Relaxed surfaces of Ir4Ge5 (P-4c2)

Miller indices refer to the conventional cell with roughly a = 5.6 Å, c = 18.4 Å. A slab's termination, or an adsorbate's site, needn't be the most stable one. Unless it was free, the lattice is the bulk crystal's, which may come from another functional.

A (112) slab with N added as an adsorbate (40 Ge, 32 Ir and 1 N atoms), relaxed in RPBE with the first 39 atoms held:
73
Lattice="8.0854 0 0 0 20.3189 0 0 0 21.9925" pbc="T T F"
Ge 6.004 8.462 6.024
Ge 3.812 1.682 6.488
Ir 3.955 7.262 6.484
Ge 0.041 14.51 6.456
Ge 1.577 7.602 6.616
Ir 5.995 3.075 6.691
Ge 6.139 0.345 6.782
Ir 2.096 13.275 6.834
Ge 4.485 13.581 7.01
Ir 7.976 9.29 7.134
Ir 3.961 19.453 7.19
Ge 7.511 5.117 7.315
Ge 4.589 5.091 7.411
Ir 2.023 5.308 7.548
Ge 1.539 19.532 7.461
Ir 6.149 15.281 7.578
Ge 1.417 11.153 7.817
Ge 4.556 17.133 7.842
Ge 6.509 11.174 7.916
Ir 0.011 1.033 8.021
Ir 3.982 11.307 7.952
Ir 6.064 7.09 8.305
Ir 2.021 17.249 8.305
Ge 1.501 2.982 8.372
Ge 7.499 17.182 8.444
Ge 4.368 8.826 8.49
Ir 4.043 3.008 8.738
Ir 0 13.168 8.738
Ge 1.866 14.78 8.798
Ge 6.585 2.723 8.968
Ge 4.043 0.486 9.21
Ir 2.021 9.158 9.202
Ir 6.064 19.317 9.202
Ge 7.76 8.412 9.446
Ge 2.176 6.513 9.619
Ir 0 5.333 9.746
Ir 4.043 15.493 9.746
Ge 6.219 14.313 9.874
Ge 3.718 12.415 10.047
Ge 0.08 0.002 10.22
Ir 6.102 11.704 10.323
Ir 2.166 1.661 10.419
Ge 2.897 17.841 10.407
Ge 5.885 6.011 10.639
Ir 0.006 17.9 10.728
Ir 3.947 7.774 10.801
Ge 3.616 3.675 11.13
Ge 0.316 12.036 11.066
Ir 6.124 3.501 11.169
Ir 2.139 13.871 11.247
Ge 5.743 17.918 11.389
Ge 0.637 3.637 11.505
Ir 8.016 9.525 11.542
Ir 4.132 19.722 11.458
Ge 5.469 9.645 11.584
Ge 2.428 9.658 11.601
Ir 2.133 5.557 11.908
Ge 0.709 15.816 11.884
Ge 5.647 1.226 12.012
Ir 6.197 15.556 12.009
Ge 3.579 15.774 12.236
Ir 8.056 1.362 12.259
Ir 3.94 11.481 12.357
Ge 0.429 7.217 12.464
Ge 2.17 0.211 12.605
Ir 6.132 7.526 12.594
Ir 2.065 17.894 12.652
Ge 4.093 6.33 13.032
Ir 8.031 13.65 13.029
Ge 7.976 19.213 13.027
Ge 2.027 12.487 13.413
Ge 5.884 12.465 13.443
N 6.161 14.347 13.521

A (112) slab with N added as an adsorbate (40 Ge, 32 Ir and 1 N atoms), relaxed in RPBE with the first 39 atoms held:
73
Lattice="8.0854 0 0 0 20.3189 0 0 0 21.9925" pbc="T T F"
Ge 6.004 8.462 6.024
Ge 3.812 1.682 6.488
Ir 3.955 7.262 6.484
Ge 0.041 14.51 6.456
Ge 1.577 7.602 6.616
Ir 5.995 3.075 6.691
Ge 6.139 0.345 6.782
Ir 2.096 13.275 6.834
Ge 4.485 13.581 7.01
Ir 7.976 9.29 7.134
Ir 3.961 19.453 7.19
Ge 7.511 5.117 7.315
Ge 4.589 5.091 7.411
Ir 2.023 5.308 7.548
Ge 1.539 19.532 7.461
Ir 6.149 15.281 7.578
Ge 1.417 11.153 7.817
Ge 4.556 17.133 7.842
Ge 6.509 11.174 7.916
Ir 0.011 1.033 8.021
Ir 3.982 11.307 7.952
Ir 6.064 7.09 8.305
Ir 2.021 17.249 8.305
Ge 1.501 2.982 8.372
Ge 7.499 17.182 8.444
Ge 4.368 8.826 8.49
Ir 4.043 3.008 8.738
Ir 0 13.168 8.738
Ge 1.866 14.78 8.798
Ge 6.585 2.723 8.968
Ge 4.043 0.486 9.21
Ir 2.021 9.158 9.202
Ir 6.064 19.317 9.202
Ge 7.76 8.412 9.446
Ge 2.176 6.513 9.619
Ir 0 5.333 9.746
Ir 4.043 15.493 9.746
Ge 6.219 14.313 9.874
Ge 3.718 12.415 10.047
Ge 0.023 20.284 10.25
Ir 2.104 1.671 10.385
Ir 6.124 11.804 10.448
Ge 2.341 18.176 10.465
Ge 5.894 6.014 10.665
Ir 3.961 7.785 10.798
Ge 0.503 11.777 10.756
Ge 5.365 17.745 11.005
Ir 7.924 17.848 10.972
Ge 3.591 3.655 11.133
Ir 2.067 13.808 11.118
Ir 6.104 3.484 11.171
Ir 3.955 19.775 11.441
Ge 0.612 3.667 11.523
Ir 8.011 9.486 11.555
Ge 2.451 9.611 11.632
Ge 5.431 9.726 11.684
Ir 2.127 5.552 11.908
Ge 5.593 1.209 11.98
Ir 6.024 15.529 11.957
Ir 8.034 1.4 12.241
Ge 3.526 15.524 12.204
Ge 0.418 15.594 12.182
Ir 3.833 11.577 12.375
Ge 0.401 7.182 12.479
Ir 6.111 7.566 12.614
Ir 7.865 13.301 12.638
Ir 1.932 17.387 12.744
Ge 2.111 0.317 12.834
Ge 4.085 6.333 13.036
Ge 5.501 13.228 12.975
Ge 7.646 19.337 13.078
Ge 1.756 12.213 13.45
N 1.379 18.974 13.715

A (112) slab with N added as an adsorbate (40 Ge, 32 Ir and 1 N atoms), relaxed in RPBE with the first 39 atoms held:
73
Lattice="8.0854 0 0 0 20.3189 0 0 0 21.9925" pbc="T T F"
Ge 6.004 8.462 6.024
Ge 3.812 1.682 6.488
Ir 3.955 7.262 6.484
Ge 0.041 14.51 6.456
Ge 1.577 7.602 6.616
Ir 5.995 3.075 6.691
Ge 6.139 0.345 6.782
Ir 2.096 13.275 6.834
Ge 4.485 13.581 7.01
Ir 7.976 9.29 7.134
Ir 3.961 19.453 7.19
Ge 7.511 5.117 7.315
Ge 4.589 5.091 7.411
Ir 2.023 5.308 7.548
Ge 1.539 19.532 7.461
Ir 6.149 15.281 7.578
Ge 1.417 11.153 7.817
Ge 4.556 17.133 7.842
Ge 6.509 11.174 7.916
Ir 0.011 1.033 8.021
Ir 3.982 11.307 7.952
Ir 6.064 7.09 8.305
Ir 2.021 17.249 8.305
Ge 1.501 2.982 8.372
Ge 7.499 17.182 8.444
Ge 4.368 8.826 8.49
Ir 4.043 3.008 8.738
Ir 0 13.168 8.738
Ge 1.866 14.78 8.798
Ge 6.585 2.723 8.968
Ge 4.043 0.486 9.21
Ir 2.021 9.158 9.202
Ir 6.064 19.317 9.202
Ge 7.76 8.412 9.446
Ge 2.176 6.513 9.619
Ir 0 5.333 9.746
Ir 4.043 15.493 9.746
Ge 6.219 14.313 9.874
Ge 3.718 12.415 10.047
Ir 2.122 1.595 10.335
Ir 6.102 11.744 10.337
Ge 0.088 20.308 10.262
Ge 2.825 17.694 10.483
Ge 5.879 6.033 10.651
Ir 3.949 7.801 10.799
Ir 0.033 17.85 10.855
Ge 0.334 11.985 11.049
Ir 6.052 3.518 11.141
Ge 3.531 3.684 11.086
Ir 2.113 13.828 11.203
Ge 5.63 17.854 11.253
Ir 8.029 9.514 11.543
Ir 4.008 19.706 11.457
Ge 2.458 9.721 11.588
Ge 0.485 3.792 11.687
Ge 5.455 9.737 11.691
Ge 0.512 15.593 11.737
Ge 5.559 1.232 11.926
Ir 2.122 5.578 11.917
Ir 6.147 15.531 11.957
Ir 7.96 1.495 12.234
Ge 3.758 15.223 12.311
Ir 3.93 11.607 12.374
Ge 0.428 7.243 12.482
Ir 6.127 7.577 12.595
Ge 2.196 0.607 12.713
Ir 2.051 18.322 12.759
Ge 4.079 6.389 13.032
Ir 8.044 13.561 12.98
Ge 7.79 19.376 12.978
Ge 5.723 13.114 13.086
Ge 1.942 12.327 13.526
N 2.358 17.409 14.149

A (104) slab (60 Ge and 48 Ir atoms), relaxed in r2SCAN+rVV10 with the first 44 atoms held:
108
Lattice="5.6246 0 0 0 29.0148 0 0 0 24.7484" pbc="T T F"
Ge 1.104 10.72 10.419
Ge 4.521 25.227 10.419
Ge 1.922 7.422 10.485
Ge 3.702 21.93 10.485
Ge 0.82 4.552 10.712
Ge 4.804 19.06 10.712
Ge 1.814 1.361 10.824
Ge 3.81 15.868 10.824
Ge 4.36 12.608 10.992
Ge 1.265 27.115 10.992
Ge 4.521 9.34 11.544
Ge 1.104 23.847 11.544
Ir 2.812 3.454 11.814
Ir 2.812 17.961 11.814
Ge 3.702 5.71 11.879
Ge 1.922 20.218 11.879
Ir 0 7.208 11.97
Ir 0 14.461 11.97
Ir 0 21.715 11.97
Ir 0 28.969 11.97
Ir 2.812 10.961 12.126
Ir 2.812 25.469 12.126
Ge 4.804 2.152 12.666
Ir 0 11.431 12.702
Ge 0.82 16.66 12.666
Ir 0 25.938 12.702
Ir 2.812 7.851 12.76
Ir 2.812 22.359 12.76
Ir 2.812 0.804 13.013
Ir 0 4.383 12.955
Ir 2.812 15.311 13.013
Ir 0 18.891 12.955
Ge 1.814 13.055 13.115
Ge 3.81 27.562 13.115
Ge 1.265 9.518 13.508
Ge 4.36 24.026 13.508
Ge 1.922 3.061 14.037
Ge 1.104 6.359 13.971
Ge 3.702 17.568 14.037
Ge 4.521 20.866 13.971
Ge 0.82 0.191 14.263
Ge 4.804 14.698 14.263
Ge 3.81 11.507 14.376
Ge 1.814 26.014 14.376
Ge 1.591 6.014 7.386
Ge 1.215 9.825 7.405
Ge 4.034 20.522 7.386
Ge 4.409 24.332 7.405
Ge 1.646 2.693 7.61
Ge 3.978 17.201 7.61
Ge 4.526 13.805 8.093
Ge 1.099 28.313 8.093
Ir 2.707 7.96 8.328
Ir 2.917 22.467 8.328
Ir 0.084 4.342 8.503
Ir 0.004 11.673 8.532
Ir 5.541 18.85 8.503
Ir 5.62 26.18 8.532
Ge 3.711 10.14 8.591
Ge 1.913 24.648 8.591
Ir 2.888 0.842 8.722
Ir 2.737 15.35 8.722
Ge 4.758 6.569 8.918
Ge 0.866 21.077 8.918
Ir 0.087 1.422 9.062
Ir 5.538 15.93 9.062
Ir 2.842 12.3 9.171
Ir 2.782 26.807 9.171
Ir 2.826 5.209 9.44
Ir 5.615 8.771 9.371
Ir 2.799 19.717 9.44
Ir 0.009 23.278 9.371
Ge 3.862 2.974 9.504
Ge 1.762 17.481 9.504
Ge 1.09 13.854 9.769
Ge 4.535 28.361 9.769
Ge 3.957 8.441 14.899
Ge 1.667 22.948 14.899
Ge 4.483 4.927 15.117
Ge 1.141 19.434 15.117
Ir 2.818 13.564 15.385
Ir 2.807 28.072 15.385
Ge 3.754 1.275 15.537
Ir 0.04 10.038 15.509
Ge 1.871 15.782 15.537
Ir 5.585 24.546 15.509
Ir 0.053 2.774 15.612
Ir 5.572 17.281 15.612
Ir 2.729 6.44 15.776
Ir 2.896 20.948 15.776
Ir 5.583 7.022 16.073
Ge 0.898 12.213 16.07
Ir 0.042 21.53 16.073
Ge 4.727 26.721 16.07
Ir 2.847 3.434 16.195
Ir 2.778 17.942 16.195
Ir 2.797 10.748 16.371
Ir 5.538 14.424 16.448
Ir 2.827 25.255 16.371
Ir 0.087 28.931 16.448
Ge 1.762 8.59 16.603
Ge 3.863 23.097 16.603
Ge 1.004 4.916 16.759
Ge 4.621 19.424 16.759
Ge 1.456 1.695 17.399
Ge 4.098 12.545 17.353
Ge 4.169 16.202 17.399
Ge 1.527 27.053 17.353

A (112) slab (60 Ge and 48 Ir atoms), relaxed in r2SCAN+rVV10:
108
Lattice="7.9544 0 0 0 19.9737 0 0 0 25.5173" pbc="T T F"
Ge 5.96 8.292 7.274
Ir 3.957 7.083 7.669
Ge 0.052 14.269 7.683
Ge 3.82 1.615 7.764
Ir 5.945 2.939 7.941
Ge 1.636 7.525 7.901
Ge 6.09 0.341 8.027
Ir 2.07 13.062 8.101
Ge 4.423 13.334 8.238
Ge 7.423 5.022 8.409
Ir 7.863 9.122 8.377
Ir 3.922 19.17 8.419
Ge 4.544 4.959 8.646
Ge 1.546 19.295 8.745
Ir 2.027 5.256 8.764
Ir 6.06 15.011 8.779
Ge 1.4 10.958 9.018
Ge 4.554 16.894 9.036
Ge 6.393 10.964 9.147
Ir 0.031 1.098 9.23
Ir 3.919 11.102 9.21
Ir 6.04 6.841 9.483
Ge 7.519 16.892 9.542
Ir 2.043 17.068 9.529
Ge 1.473 3.011 9.575
Ge 4.227 8.621 9.615
Ir 3.962 2.916 9.922
Ir 7.862 12.872 9.88
Ge 1.853 14.586 9.996
Ge 6.567 2.832 10.224
Ir 6.094 18.916 10.253
Ir 1.966 8.989 10.428
Ge 4.115 0.51 10.492
Ge 7.624 8.214 10.633
Ir 7.928 5.046 10.844
Ge 2.039 6.455 10.836
Ge 6.058 14.032 11.012
Ir 3.981 15.388 10.971
Ge 3.699 12.291 11.233
Ge 7.921 0.055 11.455
Ir 2.008 1.493 11.474
Ir 5.987 11.516 11.576
Ge 2.583 17.728 11.716
Ge 5.839 5.949 11.801
Ir 3.963 7.543 11.934
Ge 0.469 11.661 11.91
Ir 0.03 17.563 11.918
Ge 5.421 17.455 12.051
Ge 3.414 3.612 12.164
Ir 5.953 3.544 12.415
Ir 1.98 13.513 12.369
Ge 0.559 3.442 12.589
Ge 2.568 9.437 12.759
Ge 5.382 9.437 12.759
Ir 7.915 9.437 12.759
Ir 4.042 19.423 12.759
Ge 0.559 15.431 12.929
Ir 1.98 5.361 13.149
Ir 5.953 15.329 13.102
Ge 3.414 15.262 13.353
Ge 5.421 1.418 13.466
Ir 0.03 1.311 13.6
Ge 0.469 7.213 13.607
Ir 3.963 11.33 13.583
Ge 5.839 12.924 13.716
Ge 2.583 1.145 13.801
Ir 5.987 7.357 13.941
Ir 2.008 17.38 14.043
Ge 7.921 18.818 14.062
Ge 3.699 6.582 14.284
Ir 3.981 3.485 14.546
Ge 6.058 4.841 14.505
Ge 2.039 12.418 14.681
Ir 7.928 13.827 14.673
Ge 7.624 10.659 14.884
Ge 4.115 18.363 15.026
Ir 1.966 9.884 15.09
Ge 6.567 16.041 15.293
Ir 6.094 19.931 15.264
Ge 1.853 4.287 15.521
Ir 7.862 6.001 15.637
Ir 3.962 15.957 15.596
Ge 4.227 10.252 15.902
Ge 1.473 15.862 15.942
Ir 2.043 1.806 15.989
Ge 7.519 1.981 15.976
Ir 6.04 12.032 16.034
Ir 3.919 7.772 16.307
Ir 0.031 17.775 16.287
Ge 6.393 7.909 16.371
Ge 4.554 1.979 16.481
Ge 1.4 7.915 16.499
Ir 6.06 3.862 16.738
Ir 2.027 13.617 16.754
Ge 1.546 19.552 16.772
Ge 4.544 13.914 16.871
Ir 7.863 9.751 17.14
Ge 7.423 13.851 17.109
Ir 3.922 19.676 17.098
Ge 4.423 5.539 17.279
Ir 2.07 5.811 17.416
Ge 6.09 18.533 17.49
Ge 1.636 11.348 17.616
Ir 5.945 15.934 17.576
Ge 0.052 4.604 17.834
Ir 3.957 11.79 17.848
Ge 3.82 17.258 17.753
Ge 5.96 10.581 18.243

A (104) slab (60 Ge and 48 Ir atoms), relaxed in r2SCAN+rVV10 with the first 42 atoms held:
108
Lattice="5.6246 0 0 0 29.0148 0 0 0 24.8626" pbc="T T F"
Ge 0.82 13.275 10.599
Ge 4.804 27.783 10.599
Ge 1.814 10.084 10.712
Ge 3.81 24.591 10.712
Ge 1.265 6.823 10.88
Ge 4.36 21.331 10.88
Ge 1.104 3.555 11.431
Ge 4.521 18.062 11.431
Ir 2.812 12.177 11.701
Ir 2.812 26.684 11.701
Ge 3.702 14.433 11.767
Ge 1.922 28.941 11.767
Ir 0 1.423 11.857
Ir 0 8.677 11.857
Ir 0 15.931 11.857
Ir 0 23.184 11.857
Ir 2.812 5.177 12.013
Ir 2.812 19.684 12.013
Ir 2.812 2.067 12.648
Ir 0 5.647 12.59
Ge 4.804 10.875 12.554
Ir 2.812 16.574 12.648
Ir 0 20.154 12.59
Ge 0.82 25.382 12.554
Ir 0 13.106 12.842
Ir 0 27.613 12.842
Ir 2.812 9.526 12.9
Ir 2.812 24.034 12.9
Ge 3.81 7.27 13.003
Ge 1.814 21.777 13.003
Ge 4.36 3.734 13.396
Ge 1.265 18.241 13.396
Ge 4.521 0.574 13.859
Ge 1.922 11.784 13.924
Ge 1.104 15.081 13.859
Ge 3.702 26.291 13.924
Ge 0.82 8.914 14.151
Ge 4.804 23.421 14.151
Ge 1.814 5.722 14.263
Ge 3.81 20.229 14.263
Ge 1.265 2.462 14.432
Ge 4.36 16.969 14.432
Ge 1.622 11.457 7.445
Ge 4.003 25.964 7.445
Ge 4.184 0.476 7.488
Ge 1.44 14.983 7.488
Ge 1.112 8.105 8.018
Ge 4.512 22.613 8.018
Ir 2.67 2.147 8.291
Ge 1.932 4.403 8.264
Ir 2.954 16.654 8.291
Ge 3.693 18.911 8.264
Ir 0.089 13.116 8.396
Ir 5.536 27.623 8.396
Ir 2.911 9.633 8.596
Ir 2.714 24.14 8.596
Ir 0.119 6.004 8.681
Ir 5.506 20.512 8.681
Ir 2.832 6.565 9.039
Ir 0.103 10.221 8.955
Ir 2.793 21.072 9.039
Ir 5.521 24.728 8.955
Ge 0.839 0.798 9.096
Ge 4.786 15.306 9.096
Ir 0.058 3.066 9.331
Ir 5.566 17.574 9.331
Ge 3.869 11.737 9.401
Ir 2.813 13.951 9.354
Ge 1.756 26.244 9.401
Ir 2.812 28.459 9.354
Ge 4.551 8.135 9.654
Ge 1.074 22.642 9.654
Ge 4.283 4.84 10.162
Ge 1.342 19.348 10.162
Ge 3.73 1.74 10.356
Ge 1.894 16.247 10.356
Ge 4.502 13.68 15.032
Ge 1.123 28.187 15.032
Ir 2.803 7.79 15.286
Ir 2.822 22.297 15.286
Ir 5.603 4.287 15.437
Ge 3.753 10.025 15.401
Ir 0.021 18.794 15.437
Ge 1.871 24.532 15.401
Ir 0.057 11.546 15.523
Ir 5.568 26.054 15.523
Ir 2.859 0.741 15.621
Ir 2.765 15.248 15.621
Ge 4.733 6.469 16
Ge 0.891 20.976 16
Ir 0.012 1.335 16.144
Ir 2.857 12.182 16.072
Ir 5.613 15.842 16.144
Ir 2.768 26.689 16.072
Ge 3.719 2.878 16.317
Ir 0.081 8.683 16.338
Ge 1.906 17.385 16.317
Ir 5.544 23.19 16.338
Ir 2.693 5.06 16.404
Ir 2.932 19.567 16.404
Ge 1.058 13.691 16.694
Ge 4.567 28.199 16.694
Ge 1.439 10.491 17.31
Ge 4.186 24.998 17.31
Ge 1.198 3.192 17.412
Ge 1.624 7.023 17.386
Ge 4.427 17.699 17.412
Ge 4 21.531 17.386

A (103) slab (60 Ge and 48 Ir atoms), relaxed in r2SCAN+rVV10 with the first 39 atoms held:
108
Lattice="5.6246 0 0 0 24.9079 0 0 0 27.5938" pbc="T T F"
Ge 1.922 17.288 11.534
Ir 2.812 7.488 11.657
Ir 0 24.467 12
Ge 4.36 9.245 12.159
Ge 0.82 14.479 12.168
Ir 0 4.083 12.344
Ge 4.521 19.336 12.309
Ge 0.82 1.834 12.376
Ge 1.814 11.336 12.734
Ir 2.812 21.025 12.654
Ir 2.812 0.548 12.912
Ir 0 17.287 13.034
Ge 4.521 6.183 13.068
Ge 3.702 15.792 13.158
Ir 0 21.572 13.157
Ge 1.814 23.238 13.335
Ge 1.265 8.133 13.366
Ir 2.812 13.549 13.415
Ge 3.702 2.928 13.603
Ir 2.812 18.037 13.725
Ir 0 10.107 14.069
Ge 4.804 0.12 14.237
Ge 1.265 19.794 14.228
Ge 1.104 4.977 14.377
Ge 4.804 12.383 14.445
Ir 0 14.632 14.412
Ir 2.812 6.666 14.722
Ge 3.81 21.885 14.803
Ir 2.812 11.097 14.98
Ir 0 2.928 15.103
Ge 1.104 16.732 15.136
Ge 1.922 1.433 15.227
Ir 0 7.213 15.226
Ge 3.81 8.878 15.403
Ge 4.36 18.682 15.435
Ir 2.812 24.098 15.484
Ge 1.922 13.477 15.672
Ir 2.812 3.678 15.794
Ir 0 20.656 16.137
Ge 3.852 2.093 7.785
Ge 0.926 5.764 7.893
Ir 0.105 3.525 8.104
Ge 1.236 19.23 8.164
Ir 5.528 7.883 8.305
Ge 4.54 23.27 8.272
Ir 2.765 0.016 8.641
Ge 1.606 15.418 8.686
Ir 2.763 4.436 8.786
Ir 5.53 0.571 8.885
Ge 4.465 9.919 8.956
Ir 0.014 21.208 9
Ge 1.382 12.068 9.239
Ge 1.672 2.186 9.291
Ir 2.713 17.506 9.323
Ge 3.724 19.706 9.264
Ge 3.75 6.674 9.388
Ir 2.848 21.931 9.529
Ge 1.117 23.571 9.895
Ir 0.061 13.951 10.024
Ge 4.806 4.248 10.121
Ge 4.762 16.224 10.093
Ge 1.086 8.796 10.198
Ir 0 18.467 10.255
Ir 2.779 10.51 10.555
Ge 3.876 0.832 10.675
Ir 2.828 14.954 10.826
Ir 5.624 6.737 11.03
Ir 5.595 11.04 11.028
Ge 1.122 20.571 11.018
Ge 1.925 5.248 11.066
Ge 3.805 12.737 11.181
Ir 2.838 2.994 11.342
Ge 4.268 22.559 11.332
Ge 4.529 5.298 16.263
Ge 0.864 10.52 16.292
Ir 5.613 0.283 16.479
Ge 4.508 15.471 16.471
Ge 0.837 22.932 16.661
Ge 1.793 7.493 16.836
Ir 2.851 17.184 16.885
Ir 2.809 21.6 16.94
Ge 4.498 2.361 17.197
Ir 0.078 13.459 17.329
Ir 0.062 17.726 17.291
Ge 3.798 11.907 17.385
Ge 1.805 19.435 17.523
Ir 2.825 9.693 17.584
Ir 2.888 14.135 17.746
Ge 3.635 23.944 17.715
Ge 1.696 4.56 17.862
Ge 1.1 15.717 18.136
Ir 5.596 6.206 18.226
Ge 4.73 8.437 18.441
Ge 1.159 1.103 18.514
Ir 0.095 10.695 18.473
Ge 4.748 21.524 18.451
Ge 4.004 18.331 18.848
Ir 2.823 7.022 18.915
Ir 2.91 2.708 18.988
Ir 0.039 23.803 19.065
Ir 0.045 3.263 19.206
Ge 1.5 12.566 19.175
Ge 3.89 4.926 19.494
Ir 2.923 20.334 19.52
Ge 1.51 8.925 19.657
Ir 2.724 24.696 19.738
Ge 1.889 22.461 19.831
Ge 4.63 1.185 20.079

A (214) slab (100 Ge and 80 Ir atoms), relaxed in r2SCAN+rVV10 with the first 65 atoms held:
180
Lattice="12.577 0 0 5.0308 20.9024 0 0 0 24.9689" pbc="T T F"
Ir 1.258 2.054 10.537
Ge 4.863 7.889 10.477
Ir 3.773 12.505 10.537
Ge 16.318 16.507 10.537
Ge 10.873 20.559 10.512
Ge 8.311 12.344 10.578
Ge 9.934 3.807 10.664
Ge 11.813 12.384 10.651
Ge 13.793 18.462 10.699
Ge 12.705 4.099 11.194
Ge 15.011 10.459 11.151
Ge 3.533 2.438 11.57
Ge 6.321 17.074 11.57
Ge 6.529 2.6 11.864
Ge 5.112 10.889 11.934
Ir 11.319 2.008 11.998
Ir 2.515 4.555 12.033
Ge 10.364 6.883 12.044
Ir 13.835 12.459 11.998
Ir 5.031 15.006 12.033
Ge 9.393 14.994 12.004
Ge 16.392 19.198 12.038
Ge 13.246 15.025 12.06
Ir 6.289 6.948 12.154
Ir 10.062 9.495 12.19
Ir 8.804 17.399 12.154
Ir 12.577 19.946 12.19
Ge 2.213 7.006 12.268
Ge 7.714 8.869 12.26
Ir 3.773 8.843 12.548
Ir 6.289 19.294 12.548
Ir 5.031 0.829 12.645
Ge 9.25 0.789 12.574
Ir 12.577 6.054 12.645
Ir 7.546 11.28 12.645
Ir 15.092 16.505 12.645
Ge 0.811 0.868 12.717
Ir 8.804 3.265 12.742
Ge 12.409 9.1 12.681
Ir 11.319 13.716 12.742
Ge 11.287 17.717 12.742
Ge 3.28 13.555 12.783
Ge 4.903 5.018 12.869
Ge 6.782 13.595 12.856
Ge 8.762 19.673 12.903
Ge 7.674 5.309 13.399
Ge 9.98 11.67 13.356
Ge 11.079 3.648 13.774
Ge 13.867 18.285 13.775
Ge 1.498 3.81 14.069
Ge 12.659 12.1 14.139
Ir 6.289 3.219 14.202
Ir 10.062 5.766 14.238
Ge 5.333 8.094 14.249
Ir 8.804 13.67 14.202
Ge 4.362 16.205 14.208
Ir 12.577 16.217 14.238
Ge 11.361 20.409 14.243
Ge 8.215 16.236 14.265
Ir 2.515 0.255 14.395
Ir 13.835 8.159 14.359
Ir 5.031 10.706 14.395
Ir 16.35 18.61 14.359
Ge 9.759 8.217 14.473
Ge 2.684 10.079 14.465
Ge 1.279 0.184 7.344
Ge 4.126 14.212 7.274
Ge 5.432 6.269 7.364
Ge 14.315 15.291 7.526
Ge 3.129 7.416 7.629
Ge 7.094 12.758 7.575
Ge 10.868 12.209 7.665
Ge 9.66 20.178 7.736
Ir 12.611 2.1 7.781
Ir 3.685 4.717 7.845
Ge 8.464 4.759 7.835
Ir 15.032 12.623 7.806
Ir 6.268 14.983 7.838
Ir 13.946 20.324 7.782
Ge 12.188 4.516 7.864
Ir 7.581 6.968 7.948
Ir 11.321 9.651 7.947
Ir 10.052 17.61 7.891
Ge 12.049 19.051 8.108
Ge 8.747 15.444 8.246
Ir 16.382 16.567 8.174
Ge 6.175 17.358 8.183
Ir 10.187 3.216 8.349
Ir 13.751 6.225 8.297
Ge 10.102 7.448 8.263
Ir 5.12 8.716 8.292
Ge 13.26 11.095 8.255
Ge 15.728 18.899 8.256
Ir 7.507 19.315 8.325
Ge 2.35 2.707 8.39
Ge 4.067 10.938 8.439
Ir 8.764 11.311 8.38
Ir 12.498 13.873 8.384
Ir 6.374 0.806 8.458
Ge 5.127 2.909 8.802
Ge 7.451 9.269 8.849
Ge 8.703 1.299 9.148
Ge 11.351 15.885 9.19
Ge 12.567 7.925 9.432
Ir 3.706 0.869 9.626
Ge 11.582 1.229 9.68
Ir 6.196 11.287 9.659
Ir 7.552 3.333 9.764
Ir 10.025 13.833 9.768
Ge 8.719 17.804 9.825
Ge 2.862 5.651 9.902
Ir 11.278 5.812 9.86
Ge 9.998 9.854 9.872
Ge 14.398 13.739 9.901
Ge 5.751 13.778 9.885
Ir 13.841 16.126 9.934
Ir 4.988 18.727 9.921
Ge 7.235 5.763 10.123
Ir 2.465 8.185 10.051
Ir 11.344 18.094 10.336
Ir 8.798 7.64 10.38
Ge 6.764 20.474 10.371
Ir 5.07 4.661 10.515
Ir 12.618 10.095 10.484
Ir 7.576 15.318 10.456
Ir 15.077 20.493 10.477
Ge 4.176 2.048 14.707
Ir 11.308 10.065 14.73
Ir 13.851 20.561 14.747
Ir 12.616 1.998 14.883
Ge 8.403 2.131 14.866
Ge 7.443 10.468 14.907
Ir 15.09 12.503 14.873
Ge 6.336 18.823 14.873
Ir 3.787 4.498 15.046
Ge 12.49 6.28 15.037
Ir 7.583 7.097 15.027
Ir 6.34 14.893 15.017
Ge 10.685 15.01 14.98
Ir 10.168 17.625 14.98
Ge 14.292 14.785 15.092
Ge 16.359 20.801 15.346
Ge 4.944 12.897 15.687
Ge 2.57 6.514 15.938
Ge 6.14 4.909 16.038
Ge 8.857 19.459 16.085
Ir 3.801 14.991 16.295
Ir 1.153 4.504 16.37
Ge 8.977 5.207 16.393
Ir 4.948 7.042 16.353
Ge 7.699 13.317 16.426
Ir 7.613 17.387 16.381
Ge 1.245 0.389 16.507
Ir 10.152 1.627 16.456
Ir 8.879 9.37 16.481
Ge 12.14 17.787 16.463
Ir 11.243 20.053 16.541
Ge 12.719 9.285 16.583
Ir 12.458 12.026 16.56
Ge 15.64 17.694 16.597
Ge 10.132 11.351 16.705
Ir 3.793 0.871 16.845
Ir 2.564 8.827 16.752
Ge 4.784 9.532 16.813
Ir 6.384 11.307 16.839
Ir 5.057 19.103 16.842
Ir 7.649 3.177 16.912
Ir 10.132 13.763 16.938
Ge 2.922 3.07 17.004
Ge 11.716 3.312 16.966
Ir 11.275 5.742 16.963
Ge 14.625 11.177 17.011
Ir 13.828 16.211 16.967
Ge 5.477 16.57 17.056
Ge 8.222 0.418 17.161
Ge 7.006 8.116 17.25
Ge 9.158 15.883 17.328
Ge 5.936 1.596 17.428
Ge 10.627 7.971 17.388
Ge 12.466 14.299 17.378
